Relaxed structures from a DFT study of the reaction H(g) + Cl* → HCl(g) (abstraction by a radical) at a surface Si atom on Cl-covered Si(001)-2×1, strained by −3.0% in its plane

They can include metastable forms and reference structures, such as a clean host or a free molecule. Learned potentials proposed many of the starting structures, and made any amorphous part.

A slab (Cl16H32Si112), relaxed in r2SCAN+rVV10 with the first 64 atoms held:
160
Lattice="14.9135 0 0 0 14.9135 0 0 0 25" pbc="T T F"
H 1.864 0.753 6
H 5.593 0.753 6
H 9.321 0.753 6
H 13.049 0.753 6
H 1.864 2.975 6
H 5.593 2.975 6
H 9.321 2.975 6
H 13.049 2.975 6
H 1.864 4.482 6
H 5.593 4.482 6
H 9.321 4.482 6
H 13.049 4.482 6
H 1.864 6.704 6
H 5.593 6.704 6
H 9.321 6.704 6
H 13.049 6.704 6
H 1.864 8.21 6
H 5.593 8.21 6
H 9.321 8.21 6
H 13.049 8.21 6
H 1.864 10.432 6
H 5.593 10.432 6
H 9.321 10.432 6
H 13.049 10.432 6
H 1.864 11.938 6
H 5.593 11.938 6
H 9.321 11.938 6
H 13.049 11.938 6
H 1.864 14.16 6
H 5.593 14.16 6
H 9.321 14.16 6
H 13.049 14.16 6
Si 1.864 1.864 6.993
Si 5.593 1.864 6.993
Si 9.321 1.864 6.993
Si 13.049 1.864 6.993
Si 1.864 5.593 6.993
Si 5.593 5.593 6.993
Si 9.321 5.593 6.993
Si 13.049 5.593 6.993
Si 1.864 9.321 6.993
Si 5.593 9.321 6.993
Si 9.321 9.321 6.993
Si 13.049 9.321 6.993
Si 1.864 13.049 6.993
Si 5.593 13.049 6.993
Si 9.321 13.049 6.993
Si 13.049 13.049 6.993
Si 0 1.864 8.38
Si 3.728 1.864 8.38
Si 7.457 1.864 8.38
Si 11.185 1.864 8.38
Si 0 5.593 8.38
Si 3.728 5.593 8.38
Si 7.457 5.593 8.38
Si 11.185 5.593 8.38
Si 0 9.321 8.38
Si 3.728 9.321 8.38
Si 7.457 9.321 8.38
Si 11.185 9.321 8.38
Si 0 13.049 8.38
Si 3.728 13.049 8.38
Si 7.457 13.049 8.38
Si 11.185 13.049 8.38
Si 3.757 0 9.767
Si 7.429 0 9.768
Si 11.213 0 9.767
Si 14.886 0 9.767
Si 3.757 3.729 9.767
Si 7.43 3.728 9.768
Si 11.212 3.729 9.768
Si 14.886 3.729 9.768
Si 3.756 7.457 9.768
Si 7.428 7.457 9.768
Si 11.213 7.457 9.768
Si 14.886 7.458 9.768
Si 3.757 11.185 9.768
Si 7.429 11.185 9.768
Si 11.212 11.185 9.767
Si 14.886 11.185 9.768
Si 1.865 0 11.09
Si 9.321 0 11.091
Si 1.865 3.73 11.091
Si 9.321 3.728 11.092
Si 1.865 7.458 11.09
Si 9.321 7.456 11.09
Si 1.864 11.186 11.091
Si 9.321 11.185 11.091
Si 5.593 0 11.22
Si 13.049 0 11.218
Si 5.593 3.727 11.218
Si 13.049 3.728 11.219
Si 5.592 7.456 11.22
Si 13.049 7.456 11.219
Si 5.593 11.185 11.22
Si 13.049 11.185 11.218
Si 1.865 1.865 12.448
Si 9.32 9.32 12.449
Si 9.321 1.864 12.452
Si 1.864 5.594 12.45
Si 9.322 5.593 12.45
Si 1.864 9.322 12.451
Si 9.321 13.049 12.451
Si 1.865 13.05 12.45
Si 5.592 1.864 12.638
Si 13.049 1.864 12.636
Si 5.593 5.591 12.637
Si 13.049 5.592 12.637
Si 5.591 9.32 12.637
Si 13.049 9.321 12.635
Si 5.593 13.049 12.638
Si 13.049 13.05 12.636
Si 0.07 1.863 13.936
Si 3.657 1.864 13.938
Si 7.526 1.862 13.939
Si 11.115 1.864 13.939
Si 0.069 5.592 13.938
Si 3.658 5.593 13.938
Si 7.527 5.593 13.938
Si 11.116 5.593 13.939
Si 0.068 9.321 13.937
Si 3.658 9.32 13.939
Si 7.526 9.321 13.938
Si 11.113 9.321 13.937
Si 0.071 13.049 13.937
Si 3.658 13.048 13.939
Si 7.528 13.048 13.938
Si 11.116 13.048 13.938
Si 0.665 -0.001 15.193
Si 3.062 0 15.192
Si 8.124 -0.001 15.193
Si 10.521 -0.001 15.193
Si 0.665 3.727 15.191
Si 3.061 3.729 15.192
Si 8.124 3.728 15.19
Si 10.52 3.728 15.193
Si 0.665 7.457 15.191
Si 3.062 7.456 15.194
Si 8.123 7.456 15.192
Si 10.519 7.458 15.192
Si 0.666 11.185 15.191
Si 3.062 11.184 15.194
Si 8.124 11.184 15.193
Si 10.52 11.185 15.193
Cl 3.772 0.004 17.12
Cl 11.23 0.003 17.12
Cl 14.872 0 17.122
Cl 3.771 3.729 17.12
Cl 7.414 3.725 17.118
Cl 11.226 3.729 17.123
Cl 14.867 3.727 17.118
Cl 3.766 7.458 17.125
Cl 7.411 7.454 17.12
Cl 11.23 7.459 17.12
Cl 14.873 7.458 17.12
Cl 3.773 11.186 17.122
Cl 7.415 11.184 17.122
Cl 11.227 11.183 17.122
Cl 14.866 11.186 17.118
Cl 7.416 14.91 17.121

A slab (Cl15H32Si112, net moment 1 μB), relaxed in r2SCAN+rVV10 with the first 64 atoms held:
159
Lattice="14.9135 0 0 0 14.9135 0 0 0 25" pbc="T T F"
H 1.864 0.753 6
H 5.593 0.753 6
H 9.321 0.753 6
H 13.049 0.753 6
H 1.864 2.975 6
H 5.593 2.975 6
H 9.321 2.975 6
H 13.049 2.975 6
H 1.864 4.482 6
H 5.593 4.482 6
H 9.321 4.482 6
H 13.049 4.482 6
H 1.864 6.704 6
H 5.593 6.704 6
H 9.321 6.704 6
H 13.049 6.704 6
H 1.864 8.21 6
H 5.593 8.21 6
H 9.321 8.21 6
H 13.049 8.21 6
H 1.864 10.432 6
H 5.593 10.432 6
H 9.321 10.432 6
H 13.049 10.432 6
H 1.864 11.938 6
H 5.593 11.938 6
H 9.321 11.938 6
H 13.049 11.938 6
H 1.864 14.16 6
H 5.593 14.16 6
H 9.321 14.16 6
H 13.049 14.16 6
Si 1.864 1.864 6.993
Si 5.593 1.864 6.993
Si 9.321 1.864 6.993
Si 13.049 1.864 6.993
Si 1.864 5.593 6.993
Si 5.593 5.593 6.993
Si 9.321 5.593 6.993
Si 13.049 5.593 6.993
Si 1.864 9.321 6.993
Si 5.593 9.321 6.993
Si 9.321 9.321 6.993
Si 13.049 9.321 6.993
Si 1.864 13.049 6.993
Si 5.593 13.049 6.993
Si 9.321 13.049 6.993
Si 13.049 13.049 6.993
Si 0 1.864 8.38
Si 3.728 1.864 8.38
Si 7.457 1.864 8.38
Si 11.185 1.864 8.38
Si 0 5.593 8.38
Si 3.728 5.593 8.38
Si 7.457 5.593 8.38
Si 11.185 5.593 8.38
Si 0 9.321 8.38
Si 3.728 9.321 8.38
Si 7.457 9.321 8.38
Si 11.185 9.321 8.38
Si 0 13.049 8.38
Si 3.728 13.049 8.38
Si 7.457 13.049 8.38
Si 11.185 13.049 8.38
Si 3.756 0 9.768
Si 7.429 0 9.769
Si 11.209 0 9.769
Si 14.885 0 9.767
Si 3.756 3.729 9.767
Si 7.432 3.728 9.766
Si 11.215 3.728 9.768
Si 14.885 3.729 9.768
Si 3.754 7.457 9.766
Si 7.43 7.457 9.767
Si 11.213 7.457 9.769
Si 14.884 7.458 9.768
Si 3.757 11.185 9.768
Si 7.432 11.186 9.766
Si 11.216 11.186 9.767
Si 14.885 11.185 9.768
Si 1.864 0 11.09
Si 9.318 0 11.096
Si 1.864 3.729 11.09
Si 9.323 3.725 11.09
Si 1.863 7.458 11.089
Si 9.321 7.456 11.091
Si 1.862 11.187 11.091
Si 9.323 11.188 11.089
Si 5.593 0 11.221
Si 13.048 0.001 11.218
Si 5.596 3.724 11.215
Si 13.05 3.732 11.225
Si 5.591 7.456 11.215
Si 13.049 7.456 11.223
Si 5.596 11.189 11.217
Si 13.05 11.182 11.224
Si 1.863 1.864 12.448
Si 1.86 5.593 12.449
Si 9.324 5.592 12.449
Si 1.86 9.322 12.449
Si 9.322 9.321 12.447
Si 9.316 1.865 12.457
Si 1.863 13.05 12.451
Si 9.317 13.047 12.456
Si 5.592 1.864 12.639
Si 13.047 1.864 12.637
Si 5.595 5.589 12.628
Si 13.049 5.597 12.648
Si 5.594 9.323 12.628
Si 13.048 9.316 12.646
Si 5.593 13.049 12.639
Si 13.048 13.05 12.636
Si 0.068 1.863 13.937
Si 3.656 1.864 13.937
Si 7.522 1.864 13.948
Si 11.113 1.864 13.94
Si 0.074 5.598 13.948
Si 3.661 5.587 13.927
Si 7.524 5.595 13.931
Si 11.11 5.596 13.945
Si 0.072 9.315 13.946
Si 3.661 9.327 13.927
Si 7.524 9.317 13.931
Si 11.107 9.317 13.944
Si 0.069 13.05 13.938
Si 3.657 13.049 13.938
Si 7.524 13.047 13.948
Si 11.114 13.047 13.939
Si 0.665 0 15.194
Si 3.062 0 15.192
Si 8.125 -0.001 15.198
Si 10.522 -0.001 15.194
Si 0.665 3.727 15.192
Si 3.061 3.729 15.19
Si 8.121 3.737 15.188
Si 10.517 3.728 15.194
Si 0.693 7.457 15.207
Si 3.094 7.457 15.179
Si 8.114 7.457 15.171
Si 10.5 7.457 15.203
Si 0.666 11.186 15.191
Si 3.062 11.184 15.192
Si 8.121 11.174 15.189
Si 10.517 11.184 15.194
Cl 3.774 0.004 17.118
Cl 11.233 0.001 17.121
Cl 14.874 -0.001 17.124
Cl 3.768 3.731 17.12
Cl 11.22 3.727 17.125
Cl 14.868 3.724 17.12
Cl 7.413 3.802 17.119
Cl 0.008 7.457 17.144
Cl 3.904 7.458 17.072
Cl 11.27 7.457 17.112
Cl 7.413 11.103 17.122
Cl 3.77 11.183 17.121
Cl 11.221 11.186 17.125
Cl 14.867 11.188 17.119
Cl 7.422 14.911 17.13
